Relaxed surfaces of Bi2In3O8 (Pm)

Miller indices refer to the conventional cell with roughly a = 11.6 Å, b = 6.5 Å, c = 5.5 Å, beta = 112.2°. A slab's termination, or an adsorbate's site, needn't be the most stable one. Unless it was free, the lattice is the bulk crystal's, which may come from another functional.

A (42-1) slab (20 Bi, 30 In and 80 O atoms), relaxed in r2SCAN with the first 31 atoms held:
130
Lattice="12.6711 0 0 -2.3795 14.0387 0 0 0 24.5776" pbc="T T F"
O 4.98 5.579 10.599
Bi 9.487 3.701 10.729
Bi 8.248 10.545 10.912
Bi -0.919 12.447 11.521
Bi 0.272 5.28 11.641
O 4.731 3.445 12.13
O 11.046 0.41 12.243
O 4.677 0.505 12.19
In -0.068 1.837 12.218
O 7.954 3.388 12.166
O 11.088 3.467 12.157
O 7.785 0.332 12.264
In 3.095 1.893 12.263
In 6.327 1.901 12.295
O 1.493 3.387 12.263
O 9.834 7.325 12.346
In -1.312 8.82 12.303
In 1.868 8.844 12.348
O 3.453 10.268 12.289
O 1.527 0.416 12.365
O 6.366 7.066 12.402
O 3.531 7.253 12.381
In 5.074 8.874 12.368
O 6.717 10.216 12.36
O 0.286 10.27 12.389
O 9.857 10.342 12.378
O 0.294 7.348 12.744
Bi 4.801 5.47 12.874
Bi 3.562 12.313 13.057
Bi 9.446 0.177 13.666
Bi 8.257 7.049 13.786
Bi 9.492 1.397 7.513
Bi 8.17 8.526 7.643
O -0.739 11.211 7.568
O 9.741 4.038 7.672
O 1.389 0.113 7.776
O 0.218 6.56 7.842
O 8.698 11.016 7.807
O 0.352 3.66 7.937
O 5.767 13.854 7.908
O 8.577 13.876 7.883
O 3.018 3.258 7.968
In 11.42 5.13 8.047
In 8.068 5.218 8.036
O 6.798 6.937 8.023
O 9.619 6.969 7.969
In 0.871 12.307 8.039
In 10.312 12.416 7.952
O 2.212 13.761 8.04
O 6.642 3.771 8.094
In 1.91 5.14 8.061
O 3.394 6.493 8.089
In 7.02 12.165 8.104
O 5.646 10.604 8.206
O 2.239 10.509 8.367
Bi 1.517 1.937 8.689
Bi 0.323 8.619 8.712
Bi 5.022 3.435 9.322
Bi 3.99 10.556 9.387
O 9.463 1.504 9.634
O 8.114 8.529 9.837
In 4.593 0.034 10.075
In 7.811 0.023 10.103
In 11.085 0.089 10.143
O 6.222 1.532 10.111
O -0.079 1.662 10.057
O 3.055 1.668 10.114
O 11.158 5.415 10.121
In 3.299 6.923 10.091
O 10.108 12.555 10.059
O 1.825 5.376 10.215
O 8.227 5.663 10.184
In 6.516 6.983 10.155
In 9.839 7.09 10.196
O -1.268 8.516 10.154
O 4.827 8.635 10.203
O 3.95 12.473 10.247
O 0.658 12.618 10.17
O 7.106 12.661 10.202
O 1.749 8.376 10.268
In 7.814 3.635 14.311
In 11.121 3.72 14.344
O 3.382 5.005 14.284
O 9.404 5.137 14.298
O 0.047 5.154 14.276
O 6.438 5.305 14.307
O 8.234 12.124 14.337
O -1.173 12.272 14.347
O 2.875 1.8 14.41
O 0.039 2.148 14.353
O 6.291 2.164 14.439
O 2.011 12.129 14.401
O 5.305 12.337 14.428
In 1.645 3.66 14.481
O 1.785 8.909 14.512
O -1.15 9.163 14.476
O 5.055 9.198 14.518
In 6.624 10.658 14.466
In 9.932 10.745 14.471
In 0.43 10.694 14.556
O 9.492 2.253 14.777
O 8.299 9.235 14.922
Bi 0.163 7.245 15.011
Bi 1.318 0.241 15.095
Bi 4.703 1.929 15.955
Bi 3.501 8.978 16.027
O 11.18 7.031 16.208
O 12.299 0.116 16.259
O 1.751 6.938 16.264
O 2.897 0.045 16.384
In 9.711 5.603 16.407
In 8.458 12.69 16.401
O 2.105 3.741 16.459
O 8.055 3.929 16.532
O 10.87 3.856 16.523
In 3.264 5.377 16.475
In 6.333 5.561 16.511
In 1.97 12.443 16.548
In 5.086 12.672 16.535
O 8.021 6.779 16.599
O 0.777 10.814 16.585
O 9.653 10.95 16.636
O 4.668 6.887 16.661
O 6.862 10.979 16.661
O 6.782 13.876 16.71
O 3.397 13.999 16.679
O 5.004 4.027 16.819
O 3.739 11.138 16.812
Bi 9.445 2.335 16.935
Bi 8.268 9.409 17.037

A (101) slab (12 Bi, 18 In and 48 O atoms), relaxed in r2SCAN with the first 26 atoms held:
78
Lattice="6.4655 0 0 0 14.5698 0 0 0 25.733" pbc="T T F"
Bi 3.233 5.285 11.281
O 0 0.316 11.61
O 3.233 0.348 11.69
O 3.233 3.221 11.82
O 1.693 7.663 11.767
O 4.773 7.663 11.767
In 1.666 1.791 11.853
In 4.8 1.791 11.853
O 0 3.163 11.918
In 3.233 9.167 11.896
O 1.637 10.759 12.043
O 4.829 10.759 12.043
Bi 3.233 12.853 12.298
Bi 0 10.974 13.433
O 1.359 12.79 13.703
O 5.107 12.79 13.703
O 0 5.937 13.794
O 3.233 5.991 13.894
In 1.558 7.361 13.882
In 4.908 7.361 13.882
In 0 14.521 13.882
O 1.549 1.414 13.955
O 4.916 1.414 13.955
O 0 8.922 13.986
O 3.233 8.778 14.052
Bi 0 3.887 14.452
O 3.233 6.905 7.513
Bi 3.233 9.525 7.493
O 0 4.343 7.706
O 1.886 11.127 7.764
O 4.579 11.127 7.764
In 1.653 5.628 7.909
In 4.813 5.628 7.909
O 3.233 4.155 7.978
In 3.233 12.866 8.034
O 1.762 14.322 8.083
O 4.703 14.322 8.083
Bi 3.233 1.993 8.321
O 0 7.092 8.279
Bi 0 14.438 9.281
O 1.542 2.146 9.664
O 4.924 2.146 9.664
O 3.233 9.486 9.7
In 0 3.675 9.802
O 0 9.445 9.883
In 1.51 10.936 9.86
In 4.956 10.936 9.86
O 0 12.398 9.945
O 1.398 5.403 10.063
O 5.067 5.403 10.063
O 3.233 12.274 10.128
Bi 0 7.374 10.406
Bi 3.233 1.722 15.332
O 0 11.303 15.595
O 1.807 3.751 15.687
O 4.659 3.751 15.687
O 3.233 14.163 15.69
O 3.233 11.272 15.802
In 1.708 12.705 15.885
In 4.758 12.705 15.885
In 3.233 5.461 15.963
O 1.629 6.956 16.062
O 4.836 6.956 16.062
O 0 14.169 16.083
Bi 3.233 9.254 16.543
O 3.233 1.997 17.478
Bi 0 7.097 17.466
In 1.578 3.47 17.83
In 4.887 3.47 17.83
O 0 4.946 17.847
O 1.496 9.376 17.765
O 4.97 9.376 17.765
In 0 10.783 17.769
O 3.233 4.761 18.034
O 1.341 12.532 17.974
O 5.124 12.532 17.974
O 0 2.174 18.192
Bi 0 14.146 18.267

A (112) slab (20 Bi, 30 In and 80 O atoms), relaxed in r2SCAN with the first 43 atoms held:
130
Lattice="13.3265 0 0 4.5177 13.2849 0 0 0 25.0287" pbc="T T F"
O 7.873 7.366 10.603
O 4.955 11.27 10.775
In 8.179 5.252 10.947
O 11.825 11.123 10.861
O 15.679 13.14 10.95
In 14.759 5.317 10.957
O 9.23 12.825 11.044
O 1.834 3.253 11.237
O 8.735 3.149 11.332
O 12.766 4.816 11.541
O 6.23 4.762 11.595
O 3.322 8.548 11.898
In 6.668 2.733 11.986
In 13.238 2.784 12.002
O 10.237 8.477 11.953
O 7.588 10.089 12.172
O 13.861 10.11 12.2
O 0.248 0.691 12.414
Bi 11.257 6.08 12.412
O 7.068 0.63 12.493
O 11.146 2.204 12.549
Bi 4.748 6.029 12.511
In 8.113 8.038 12.584
In 14.675 8.091 12.563
Bi 4.743 10.061 12.585
Bi 11.63 9.962 12.669
O 4.736 2.139 12.759
O 15.145 6.043 12.931
O 8.689 5.897 13.017
In 5.042 0.025 13.103
In 11.622 0.091 13.112
O 12.543 7.913 13.105
O 6.093 7.599 13.199
O 16.541 11.311 13.392
O 10.116 11.208 13.488
O 14.147 12.874 13.697
O 7.611 12.82 13.751
O 7.101 3.251 14.108
O 13.512 3.322 14.053
In 8.048 10.791 14.142
In 14.619 10.842 14.157
O 4.451 4.863 14.328
O 10.724 4.883 14.355
O 13.543 2.092 7.019
O 7.899 1.821 7.144
O 5.968 11.523 7.419
O 11.767 4.939 7.457
In 0.872 0.178 7.567
In 12.753 13.271 7.779
O 9.088 6.934 8
O 2.448 6.979 7.977
O 5.6 5.796 8.087
Bi 6.531 3.103 8.16
O 13.378 11.34 8.162
In 9.865 5.049 8.322
Bi 13.615 6.977 8.34
Bi 12.682 3.333 8.357
In 3.612 5.28 8.423
Bi 6.762 7.465 8.411
O 3.677 3.262 8.546
O 10.918 12.52 8.491
O 17.05 12.716 8.589
In 4.524 10.703 8.7
O 10.537 2.972 8.814
In 11.384 10.51 8.826
O 7.97 4.445 8.947
O 14.098 4.836 8.876
O 11.781 8.501 8.943
O 5.059 8.669 9.128
O 15.889 9.981 9.207
O 1.824 0.704 9.42
O 9.349 9.98 9.416
In 9.88 7.929 9.706
O 8.833 0.411 9.841
In 3.138 8.031 9.802
O 6.253 2.018 9.982
O 12.587 2.125 10.07
Bi 14.484 11.32 10.118
Bi 3.3 2.055 10.25
O 10.227 5.831 10.383
O 3.416 5.929 10.405
O 14.287 7.378 10.359
Bi 7.933 11.242 10.357
In 0.031 0.012 10.451
In 11.238 13.235 10.47
Bi 10.189 1.851 10.594
Bi 8.136 0.82 14.589
In 4.957 2.808 14.684
In 11.551 2.895 14.712
Bi 14.871 4.862 14.74
O 8.509 8.724 14.725
O 15.075 8.764 14.685
O 6.053 10.162 14.685
O 12.515 10.248 14.686
Bi 1.664 0.741 14.816
Bi 8.43 4.709 14.831
O 5.579 0.606 15.091
O 11.961 0.844 15.124
O 9.434 2.609 15.212
In 6.375 8.059 15.292
In 12.929 8.196 15.399
O 13.36 6.118 15.518
O 3.087 2.148 15.643
O 6.981 6.005 15.644
O 4.52 7.402 16.091
O 11.042 7.633 16.2
O 8.58 11.256 16.196
O 14.695 11.72 16.157
In 11.368 5.63 16.294
In 4.977 5.357 16.387
O 5.761 12.833 16.512
O 5.725 3.341 16.561
O 12.114 12.99 16.588
O 11.832 3.657 16.735
Bi 16.06 8.622 16.724
In 5.842 10.814 16.657
O 9.277 4.835 16.843
Bi 9.185 9.146 16.8
Bi 10.03 12.708 16.812
O 3.818 10.357 16.939
In 12.816 11.012 16.857
Bi 16.163 13.01 16.939
O 6.983 9.107 17.13
O 13.69 9.179 17.117
In 9.948 2.896 17.294
In 4.009 2.604 17.525
O 3.462 4.563 17.62
O 10.79 10.881 17.565
O 10.262 1.042 17.89
O 4.599 0.68 18.118

A (012) slab (20 Bi, 30 In and 80 O atoms), relaxed in r2SCAN with the first 49 atoms held:
130
Lattice="11.653 0 0 -2.0081 13.8876 0 0 0 26.2409" pbc="T T F"
O 3.537 1.073 10.907
Bi 7.493 4.542 10.899
In 2.894 13.36 11.091
O 9.949 11.62 11.241
In 8.62 13.272 11.162
Bi 6.126 8.178 11.319
O 4.282 11.679 11.391
O 7.923 6.776 11.463
O 2.442 6.452 11.554
In 3.897 4.872 11.742
O 11.005 3.144 11.946
O 5.441 3.234 11.936
Bi 1.843 1.558 12.145
O 7.21 11.94 12.058
O 1.614 11.978 12.156
In 2.894 10.241 12.313
In 8.62 10.353 12.305
Bi 0.044 5.154 12.461
O 4.394 8.627 12.466
O 9.929 8.65 12.524
O 2.442 3.584 12.677
O 7.923 3.285 12.83
In 9.608 1.862 12.922
O 5.441 0.186 13.13
O 11.005 0.259 13.076
O 7.152 8.906 13.178
O 1.529 8.94 13.265
Bi 5.485 12.409 13.257
In 2.894 7.34 13.449
In 8.62 7.251 13.52
O 9.949 5.6 13.599
Bi 6.126 2.158 13.677
O 4.282 5.658 13.75
O 7.923 0.755 13.821
O 2.442 0.432 13.912
In 1.889 12.739 14.1
O 8.997 11.012 14.304
O 3.433 11.102 14.295
O 7.21 5.92 14.416
O 1.614 5.958 14.514
Bi -0.165 9.425 14.503
In 2.894 4.221 14.671
In 8.62 4.333 14.663
O 4.394 2.607 14.824
Bi 9.688 13.021 14.819
O 9.929 2.63 14.883
O 0.434 11.452 15.035
O 5.915 11.153 15.188
In 7.6 9.73 15.28
O 1.611 1.223 7.3
O 5.487 6.667 7.309
O 9.512 10.102 7.433
O 3.856 10.153 7.472
Bi 1.469 13.621 7.56
Bi 2.281 3.162 7.815
In 4.496 8.327 7.792
In -1.009 8.536 7.806
O 0.505 7.09 8.035
O 10.148 1.312 8.175
O 3.998 1.742 8.154
In 0.158 0.081 8.306
Bi 7.699 10.657 8.53
O -0.189 12.655 8.476
O 9.424 7.044 8.651
O 0.44 3.78 8.848
In 4.893 5.466 8.807
In 10.806 5.466 8.834
O 3.193 6.986 8.802
O 5.85 12.271 8.895
Bi 8.058 0.487 8.969
O 8.524 12.474 9.089
O 6.288 3.901 9.204
O 2.514 12.531 9.153
In 4.156 11.093 9.277
O 5.409 9.156 9.619
O 3.537 4.056 9.675
O 9.384 4.207 9.757
O -0.3 9.091 9.782
In 4.964 2.357 9.935
In 10.647 2.476 9.879
Bi 1.586 7.64 9.92
Bi 0.151 11.3 10.243
O 0.377 0.833 10.304
O 6.331 0.815 10.279
O 2.343 9.555 10.308
O 8.039 9.417 10.392
In 9.632 7.9 10.582
O -0.249 6.473 10.684
O 9.193 1.003 10.84
O 5.452 6.155 10.81
O 3.5 8.075 15.436
O 1.308 2.812 15.509
O 7.176 2.834 15.513
O 8.968 8.093 15.477
Bi 5.483 6.372 15.615
In 2.875 1.323 15.73
In 8.589 1.175 15.938
Bi 4.158 9.972 15.979
O 7.91 13.445 15.973
O 6.021 8.541 16.145
O 0.329 8.19 16.191
O 2.289 13.579 16.169
O 3.229 4.921 16.636
In 1.561 6.395 16.569
O 8.714 5.146 16.666
O -0.519 13.811 16.72
Bi -0.381 3.133 16.779
O -0.138 5.114 17.021
In 6.552 12.141 17.035
O 2.503 10.541 17.07
In 0.835 12.102 17.142
O 5.35 13.814 17.116
Bi 9.528 7.023 17.25
O 7.925 10.599 17.241
O 9.325 2.514 17.515
In 7.474 3.695 17.534
O 5.882 5.065 17.47
O 3.525 2.023 17.676
O 5.2 10.521 17.884
In 1.187 9.096 17.967
Bi 5.252 0.449 18.058
In 6.732 9.114 18.109
O -0.044 10.623 18.233
Bi 4.232 4.039 18.328
O 2.002 7.321 18.342
O 5.988 2.569 18.442
In 1.809 0.898 18.54
O 0.435 2.359 18.521
O 7.893 7.56 18.501
O 1.248 13.435 18.929

A (21-1) slab (12 Bi, 18 In and 48 O atoms), relaxed in r2SCAN with the first 32 atoms held:
78
Lattice="8.4552 0 0 4.2002 11.9516 0 0 0 26.6006" pbc="T T F"
In 10.728 9.096 11.066
Bi 7.423 0.534 11.181
In 4.439 3.098 11.211
O 8.966 7.946 11.242
O 2.646 1.763 11.328
O 9.623 10.877 11.818
O 3.18 4.673 11.925
In 1.4 3.519 12.141
O 5.875 8.319 12.217
O 8.156 2.205 12.652
O 6.649 11.235 12.742
In 6.835 3.951 13.041
O 8.669 5.087 12.962
Bi 7.767 7.563 12.99
In 4.834 10.008 13.023
Bi 3.905 6.4 13.053
O 11.413 8.935 13.112
O 5.093 2.726 13.21
O 12.064 11.746 13.682
O 5.755 5.589 13.892
In 10.227 10.458 13.954
O 1.778 2.945 14.239
O 8.463 9.241 14.194
O 4.827 0.153 14.758
Bi 8.542 1.515 14.795
O 2.758 5.911 14.783
In 7.217 10.856 14.842
Bi 3.912 2.294 14.958
In 9.383 4.858 14.987
O 5.454 9.706 15.019
O 7.59 3.523 15.105
O 8.124 6.433 15.702
O 6.122 1.552 6.913
O 1.363 2.4 7.232
In 8.011 1.709 7.377
In 4.857 1.537 8.449
O 9.156 6.386 8.827
O 3.214 0.39 8.982
O 3.826 3.264 9.119
O 9.974 9.622 9.153
In 1.911 2.151 9.253
Bi 7.399 5.097 9.265
O 6.609 7.134 9.262
In 8.393 8.381 9.263
O 8.36 1.359 9.423
Bi 2.598 5.607 9.435
O 6.987 9.857 9.971
O 9.502 4.078 10.094
In 5.317 8.543 10.231
O 3.495 7.399 10.358
O 5.454 1.292 10.456
O 4.145 10.246 10.914
O 6.299 4.389 10.988
Bi 7.758 11.552 10.981
O 1.897 0.686 15.552
In 6.29 5.542 15.959
O 10.597 9.802 15.96
O 4.758 4.021 16.265
O 7.369 0.906 16.419
O 4.96 6.983 16.695
Bi 9.009 8.276 16.668
Bi 4.275 9.178 16.814
In 9.719 11.698 16.839
O 7.809 10.766 16.912
O 1.561 4.371 16.977
In 3.297 5.679 17.016
O 4.295 1.538 17.51
O 10.689 7.422 17.46
In 2.398 0.369 17.656
O 6.994 4.578 17.781
O 5.079 10.972 18.095
Bi 5.338 3.287 18.209
O 1.084 1.822 18.52
In 7.885 0.506 18.551
Bi 8.886 3.865 18.679
O 10.506 11.245 18.65
O 3.94 4.555 18.864
O 6.901 2.377 19.203

A (31-1) slab (16 Bi, 24 In and 64 O atoms), relaxed in r2SCAN with the first 41 atoms held:
104
Lattice="8.4552 0 0 0.689 14.2223 0 0 0 26.9466" pbc="T T F"
O 7.901 13.589 11.163
O 7.59 6.201 11.348
Bi 4.255 12.234 11.41
Bi 3.912 4.977 11.532
In 6.027 1.059 11.57
Bi 8.542 4.182 11.582
In 6.344 8.11 11.665
Bi 8.849 11.129 11.779
O 4.827 2.859 11.909
O 5.158 9.84 12.041
O 4.952 14.171 12.125
In 3.017 1.678 12.321
In 3.324 8.765 12.419
O 4.645 6.979 12.506
O 1.911 3.595 12.573
O 1.254 0.616 12.797
O 2.243 10.57 12.803
O 1.582 7.629 12.906
O 7.393 4.185 13.37
O 6.619 1.235 13.637
O 7.702 11.117 13.577
O 6.722 8.113 13.84
In 5.578 3.077 13.966
O 4.352 4.928 14.14
In 5.871 10.156 14.054
O 3.701 2.067 14.337
O 4.613 11.864 14.324
O 4.078 8.9 14.522
Bi 0.055 0.711 14.583
In 2.516 3.759 14.744
Bi 0.401 7.677 14.706
Bi 5.03 6.882 14.756
In 2.832 10.809 14.839
Bi 5.338 13.829 14.953
O 1.315 5.559 15.082
O 1.647 12.539 15.214
O 0.752 2.648 15.298
In 7.96 4.378 15.495
In 8.268 11.465 15.592
O 6.855 6.295 15.747
O 1.133 9.678 15.68
O 6.037 5.992 7.229
O 5.925 10.169 7.294
O 3.376 13.172 7.395
In 4.395 4.91 7.689
O 2.925 6.463 7.725
In 4.567 11.576 7.719
O 5.217 2.96 7.888
O 2.625 3.662 7.934
O 2.869 10.434 8.246
Bi 3.448 1.647 8.35
Bi 7.541 9.397 8.359
In 1.775 12.328 8.429
Bi 7.169 2.281 8.498
In 1.399 5.279 8.509
Bi 3.788 8.36 8.505
O 9.048 14.17 8.658
O 8.724 7.062 8.833
O 8.316 11.424 8.797
In 6.82 6.133 9.121
O 8.033 4.291 9.203
In 7.224 13.173 9.251
O 5.62 0.909 9.369
O 6.013 8.192 9.541
O 5.409 12.21 9.572
O 4.95 5.324 9.769
O 2.413 1.583 10.234
O 2.841 8.25 10.395
O 2.353 12.707 10.474
O 1.782 5.359 10.648
In 0.659 0.367 10.729
O 7.768 2.195 10.754
In 0.938 7.407 10.859
O 8.151 9.178 11.016
O 7.29 13.359 15.855
O 6.18 3.289 16.001
O 6.517 10.369 16.138
O 3.873 6.811 16.504
O 4.206 13.936 16.679
O 2.9 3.697 16.842
O 3.327 10.757 16.956
In 2.062 5.711 17.201
In 2.47 12.888 17.282
O 0.828 7.561 17.387
O 0.493 0.391 17.485
O 8.591 4.833 17.522
Bi 1.908 9.328 17.733
O 8.982 11.806 17.7
Bi 5.024 3.287 17.878
In 7.368 6.497 17.884
In 7.733 13.82 17.882
Bi 1.367 2.412 17.972
Bi 5.532 10.483 18.037
O 5.826 1.151 18.492
O 6.201 8.124 18.455
O 5.815 5.267 18.582
O 8.905 10.662 18.56
O 6.278 12.495 18.593
In 4.481 6.948 18.691
O 3.126 1.814 18.835
In 4.802 14.142 18.782
O 3.442 8.838 18.925
O 2.884 5.786 19.05
O 3.333 12.793 19.137

A (012) slab (20 Bi, 30 In and 80 O atoms), relaxed in r2SCAN with the first 49 atoms held:
130
Lattice="11.653 0 0 -2.0081 13.8876 0 0 0 26.1598" pbc="T T F"
In -0.037 6.035 10.956
O 1.36 4.432 11.111
O 7.449 4.359 11.165
O 9.16 13.079 11.212
Bi 9.501 2.694 11.292
O 3.537 13.113 11.299
In 4.902 11.512 11.484
O 0.304 9.772 11.634
In -1.025 11.424 11.554
Bi 8.134 6.331 11.712
O 6.29 9.831 11.784
O 4.45 4.605 11.946
O 9.931 4.928 11.855
In 5.905 3.025 12.134
O 1.36 1.297 12.339
O 7.449 1.387 12.329
O 3.622 10.131 12.549
O 9.218 10.092 12.451
Bi 1.843 13.598 12.537
In 4.902 8.393 12.705
In -1.025 8.506 12.697
Bi 2.052 3.306 12.854
O 0.284 6.803 12.917
O 6.402 6.78 12.858
O 4.45 1.737 13.07
O 9.931 1.438 13.223
In 11.616 0.015 13.314
O 5.441 12.227 13.523
O -0.648 12.299 13.469
O 9.16 7.059 13.57
Bi 7.493 10.562 13.65
O 3.537 7.093 13.657
In 4.902 5.492 13.842
In 10.628 5.404 13.912
O 0.304 3.752 13.992
Bi 8.134 0.311 14.07
O 6.29 3.811 14.142
O 7.923 12.796 14.214
O 2.442 12.473 14.304
In 3.897 10.892 14.492
O -0.648 9.164 14.697
O 5.441 9.254 14.687
O 9.218 4.072 14.809
O 3.622 4.111 14.907
Bi 1.843 7.578 14.896
In 4.902 2.373 15.064
In 10.628 2.486 15.056
O 6.402 0.76 15.217
Bi 0.044 11.174 15.212
O 6.452 2.29 7.291
In 7.885 0.927 7.638
O 7.204 13.339 7.63
O -0.171 8.236 7.805
O 5.946 8.354 7.847
O 1.685 13.163 7.812
Bi 3.438 11.681 7.943
O 7.902 5.033 7.963
Bi 4.389 1.361 8.226
In 6.694 6.57 8.203
In 0.976 6.658 8.183
O 2.464 5.204 8.397
O 4.158 13.718 8.515
O -1.713 13.239 8.587
In 0.145 12.05 8.702
O 1.78 10.674 8.84
Bi 9.734 8.744 8.907
In 6.85 3.623 9.002
O -0.291 5.203 8.974
O 2.304 1.932 9.15
O 5.301 5.191 9.052
O 7.738 10.55 9.094
In 1.042 3.597 9.192
Bi 8.076 12.526 9.345
O 8.25 1.957 9.505
O -1.183 10.617 9.481
O 4.475 10.688 9.578
In 6.106 9.243 9.686
O 11.229 2.241 10.04
O 5.509 2.189 10.097
O 1.652 7.25 10.147
O 7.439 7.437 10.08
Bi 3.689 5.798 10.233
In 0.984 0.662 10.269
In 6.903 0.525 10.457
O 4.404 7.776 10.649
Bi 2.157 9.385 10.644
O 0.305 12.879 10.634
O 6.379 12.882 10.568
O 10.074 7.575 10.765
O 0.385 0.858 15.325
O 2.393 9.622 15.394
O 7.926 9.264 15.55
In 9.657 7.886 15.664
O 3.445 1 15.814
O 5.531 6.198 15.82
O 9.182 0.989 15.863
O -0.631 6.256 15.857
Bi 7.498 4.484 16.021
In 2.76 13.322 16.24
Bi 6.192 8.093 16.339
O 9.857 11.577 16.305
In 8.624 13.277 16.356
O 8.055 6.681 16.522
O 2.373 6.468 16.636
O 4.213 11.664 16.595
In 3.533 4.571 16.964
O 1.374 11.834 17.003
Bi 1.706 1.273 17.135
O 5.213 3.093 17.06
O 10.655 3.331 17.051
O 1.83 3.323 17.251
O 4.545 8.704 17.39
In 2.752 10.25 17.396
In 8.521 10.29 17.383
O 7.255 11.976 17.405
Bi -0.1 5.132 17.638
O 9.941 8.778 17.613
O 7.854 3.085 17.846
O 5.711 0.099 18.001
O 11.159 0.621 17.972
In 9.489 1.813 17.967
O 7.225 8.683 18.248
In 3.285 7.322 18.407
Bi 5.373 12.543 18.418
In 8.766 7.273 18.487
Bi 6.187 2.091 18.694
O 3.992 5.501 18.745
O 8.079 0.594 18.925
O 9.901 5.712 18.893
O 2.266 8.986 18.881

A (012) slab (20 Bi, 30 In and 80 O atoms), relaxed in r2SCAN with the first 49 atoms held:
130
Lattice="11.653 0 0 -2.0081 13.8876 0 0 0 26.1598" pbc="T T F"
In -0.037 6.035 10.956
O 1.36 4.432 11.111
O 7.449 4.359 11.165
O 9.16 13.079 11.212
Bi 9.501 2.694 11.292
O 3.537 13.113 11.299
In 4.902 11.512 11.484
O 0.304 9.772 11.634
In -1.025 11.424 11.554
Bi 8.134 6.331 11.712
O 6.29 9.831 11.784
O 4.45 4.605 11.946
O 9.931 4.928 11.855
In 5.905 3.025 12.134
O 1.36 1.297 12.339
O 7.449 1.387 12.329
O 3.622 10.131 12.549
O 9.218 10.092 12.451
Bi 1.843 13.598 12.537
In 4.902 8.393 12.705
In -1.025 8.506 12.697
Bi 2.052 3.306 12.854
O 0.284 6.803 12.917
O 6.402 6.78 12.858
O 4.45 1.737 13.07
O 9.931 1.438 13.223
In 11.616 0.015 13.314
O 5.441 12.227 13.523
O -0.648 12.299 13.469
O 9.16 7.059 13.57
Bi 7.493 10.562 13.65
O 3.537 7.093 13.657
In 4.902 5.492 13.842
In 10.628 5.404 13.912
O 0.304 3.752 13.992
Bi 8.134 0.311 14.07
O 6.29 3.811 14.142
O 7.923 12.796 14.214
O 2.442 12.473 14.304
In 3.897 10.892 14.492
O -0.648 9.164 14.697
O 5.441 9.254 14.687
O 9.218 4.072 14.809
O 3.622 4.111 14.907
Bi 1.843 7.578 14.896
In 4.902 2.373 15.064
In 10.628 2.486 15.056
O 6.402 0.76 15.217
Bi 0.044 11.174 15.212
O 6.458 2.292 7.289
In 7.887 0.927 7.638
O 7.202 13.334 7.634
O -0.235 8.218 7.771
O 5.965 8.35 7.839
O 1.682 13.171 7.827
Bi 3.434 11.687 7.94
O 7.925 5.031 7.967
Bi 4.384 1.37 8.23
In 6.706 6.562 8.191
In 0.931 6.653 8.162
O 2.418 5.202 8.354
O 4.158 13.721 8.514
O -1.716 13.236 8.589
In 0.14 12.046 8.702
O 1.769 10.664 8.816
Bi 9.708 8.745 8.914
In 6.856 3.624 8.995
O -0.318 5.197 8.991
O 5.308 5.18 9.024
O 7.726 10.544 9.104
O 2.308 1.934 9.156
In 1.042 3.607 9.186
Bi 8.072 12.519 9.347
O 8.253 1.956 9.509
O -1.19 10.616 9.484
O 4.475 10.7 9.571
In 6.082 9.227 9.688
O 11.231 2.242 10.04
O 5.51 2.188 10.097
O 1.587 7.292 10.112
O 7.428 7.425 10.083
Bi 3.7 5.797 10.216
In 0.983 0.663 10.265
In 6.903 0.525 10.454
O 4.416 7.799 10.644
Bi 2.146 9.377 10.623
O 0.305 12.879 10.637
O 6.381 12.884 10.576
O 10.05 7.566 10.782
O 0.386 0.859 15.328
O 2.387 9.62 15.395
O 7.925 9.264 15.551
In 9.654 7.884 15.659
O 3.444 0.999 15.819
O 5.527 6.198 15.823
O 9.184 0.988 15.865
O -0.63 6.257 15.858
Bi 7.496 4.484 16.016
In 2.764 13.323 16.237
Bi 6.19 8.094 16.339
O 9.86 11.578 16.31
In 8.623 13.275 16.353
O 8.052 6.682 16.52
O 2.372 6.468 16.635
O 4.213 11.661 16.596
In 3.533 4.568 16.962
O 1.375 11.834 17.001
Bi 1.703 1.274 17.133
O 5.207 3.09 17.064
O 10.655 3.328 17.053
O 1.829 3.323 17.256
O 4.541 8.705 17.392
In 2.751 10.249 17.398
In 8.522 10.288 17.383
O 7.256 11.975 17.406
Bi -0.105 5.131 17.639
O 9.941 8.775 17.612
O 7.851 3.078 17.841
O 5.714 0.096 18.001
O 11.162 0.617 17.973
In 9.488 1.809 17.966
O 7.223 8.684 18.249
In 3.28 7.326 18.406
Bi 5.376 12.539 18.419
In 8.764 7.272 18.483
Bi 6.188 2.087 18.694
O 3.98 5.502 18.745
O 8.082 0.591 18.929
O 9.896 5.709 18.892
O 2.256 8.986 18.88

A (10-1) slab (8 Bi, 12 In and 32 O atoms), relaxed in r2SCAN with the first 18 atoms held:
52
Lattice="6.4655 0 0 0 10.8941 0 0 0 24.7497" pbc="T T F"
Bi 0 8.175 10.753
In 1.666 0.284 11.108
In 4.8 0.284 11.108
In 3.233 5.824 11.069
Bi 0 3.618 11.287
O 0 10.011 12.043
O 1.693 4.722 12.102
O 4.773 4.722 12.102
O 3.233 10.093 12.072
O 0 7.214 12.648
O 1.549 1.596 12.794
O 4.916 1.596 12.794
O 3.233 7.167 12.8
Bi 3.233 2.771 13.545
In 1.558 6.093 13.74
In 4.908 6.093 13.74
In 0 0.563 13.833
Bi 3.233 9.164 14.015
O 0 6.419 7.26
O 1.784 0.348 7.391
O 4.681 0.348 7.391
O 3.233 7.087 7.693
Bi 3.233 1.736 7.923
Bi 3.233 9.093 8.331
In 0 0.036 8.366
In 1.553 5.79 8.38
In 4.913 5.79 8.38
O 3.233 4.758 9.162
O 0 4.508 9.358
O 1.352 9.561 9.571
O 5.113 9.561 9.571
O 3.233 1.144 9.955
O 0 1.241 10.087
O 1.613 7.001 10.156
O 4.852 7.001 10.156
O 1.633 10.305 14.703
O 4.832 10.305 14.703
O 3.233 5.142 14.785
O 0 5.274 14.91
O 1.879 7.751 15.212
O 4.586 7.751 15.212
O 3.233 1.902 15.497
O 0 1.661 15.722
In 3.233 6.417 16.45
In 1.688 0.635 16.489
In 4.778 0.635 16.489
Bi 0 8.225 16.454
Bi 0 4.728 16.956
O 0 10.218 17.141
O 1.445 6.137 17.443
O 5.021 6.137 17.443
O 3.233 0.027 17.63
